Relaxed structures: Pm-3m LaB6(111) on Fd-3m Si(111)

3 cells of LaB6(111) on 7 of Si(111), with [11-2] along [2-31]; the film is strained by +0.0% and +0.0% in the plane and −0.1% along its normal. The learned potential PET-MAD placed the film on the substrate, for up to three pairs of terminations. DFT then relaxed up to 6 Å on each side of the interface, with the rest of the substrate held and the rest of the film rigid, and the same atoms of each slab alone.

The strained slab of Pm-3m LaB6(111) alone (90 B and 15 La atoms), relaxed in r2SCAN+rVV10:
105
Lattice="-1.9202 9.9774 0 -7.6806 -6.6516 0 0 0 24" pbc="T T F"
B -6.481 -1.719 6.852
B -4.893 -1.411 6.862
B -0.721 -0.611 6.852
B -5.954 -0.19 6.851
B -0.193 0.919 6.851
B -8.733 3.024 6.862
B -4.561 3.824 6.852
B -2.973 4.132 6.862
B -4.034 5.353 6.851
La -5.126 -4.437 7.298
La -3.206 1.106 7.298
La -1.286 6.649 7.298
B -7.571 -2.668 7.63
B -3.529 -1.884 7.641
B -1.811 -1.559 7.63
B -6.224 1.23 7.628
B -0.464 2.338 7.628
B -7.369 2.551 7.641
B -5.651 2.875 7.63
B -1.609 3.659 7.641
B -4.304 6.773 7.628
B -7.371 -3.662 9.091
B -3.341 -2.884 9.091
B -2.758 -1.217 9.092
B -7.181 1.551 9.091
B -5.451 1.881 9.091
B -1.421 2.659 9.091
B -6.598 3.218 9.092
B -0.838 4.326 9.092
B -3.531 7.424 9.091
La -5.78 -1.105 9.648
La -0.02 0.003 9.648
La -3.86 4.438 9.648
B -6.098 -4.105 10.077
B -4.36 -3.765 10.076
B -3.011 0.106 10.077
B -8.2 0.669 10.076
B -4.177 1.438 10.077
B -2.439 1.778 10.076
B -6.851 4.541 10.077
B -1.091 5.649 10.077
B -2.257 6.981 10.077
B -5.332 -3.435 11.513
B -8.006 -0.325 11.514
B -3.976 0.434 11.514
B -2.245 0.784 11.514
B -3.412 2.107 11.513
B -7.816 4.868 11.514
B -6.086 5.218 11.514
B -2.055 5.977 11.514
B -1.492 7.651 11.513
La -2.57 -2.217 12.012
La -6.41 2.217 12.012
La -0.65 3.326 12.012
B -5.603 -2.099 12.48
B -6.711 -0.761 12.481
B -4.996 -0.469 12.482
B -0.951 0.347 12.481
B -3.683 3.444 12.48
B -8.836 3.966 12.482
B -4.791 4.782 12.481
B -3.076 5.074 12.482
B -1.763 8.987 12.48
B -6.538 -1.77 13.935
B -4.812 -1.444 13.934
B -0.778 -0.661 13.935
B -5.957 -0.113 13.933
B -0.196 0.996 13.933
B -8.652 2.99 13.934
B -4.618 3.773 13.935
B -2.892 4.099 13.934
B -4.037 5.43 13.933
La -5.13 -4.441 14.357
La -3.209 1.102 14.357
La -1.289 6.645 14.357
B -7.574 -2.668 14.908
B -3.517 -1.893 14.906
B -1.813 -1.559 14.908
B -6.218 1.232 14.906
B -0.457 2.341 14.906
B -7.358 2.542 14.906
B -5.654 2.875 14.908
B -1.597 3.65 14.906
B -4.297 6.775 14.906
B -7.391 -3.652 16.389
B -3.322 -2.871 16.388
B -2.759 -1.246 16.393
B -7.162 1.563 16.388
B -5.471 1.891 16.389
B -1.402 2.672 16.388
B -6.599 3.189 16.393
B -0.839 4.297 16.393
B -3.55 7.434 16.389
La -5.761 -1.11 16.71
La -3.84 4.433 16.71
La -1.92 9.976 16.71
B -6.012 -4.133 17.122
B -4.426 -3.829 17.117
B -3.037 0.192 17.119
B -8.266 0.605 17.117
B -4.091 1.41 17.122
B -2.506 1.714 17.117
B -6.877 4.626 17.119
B -1.116 5.735 17.119
B -2.171 6.953 17.122
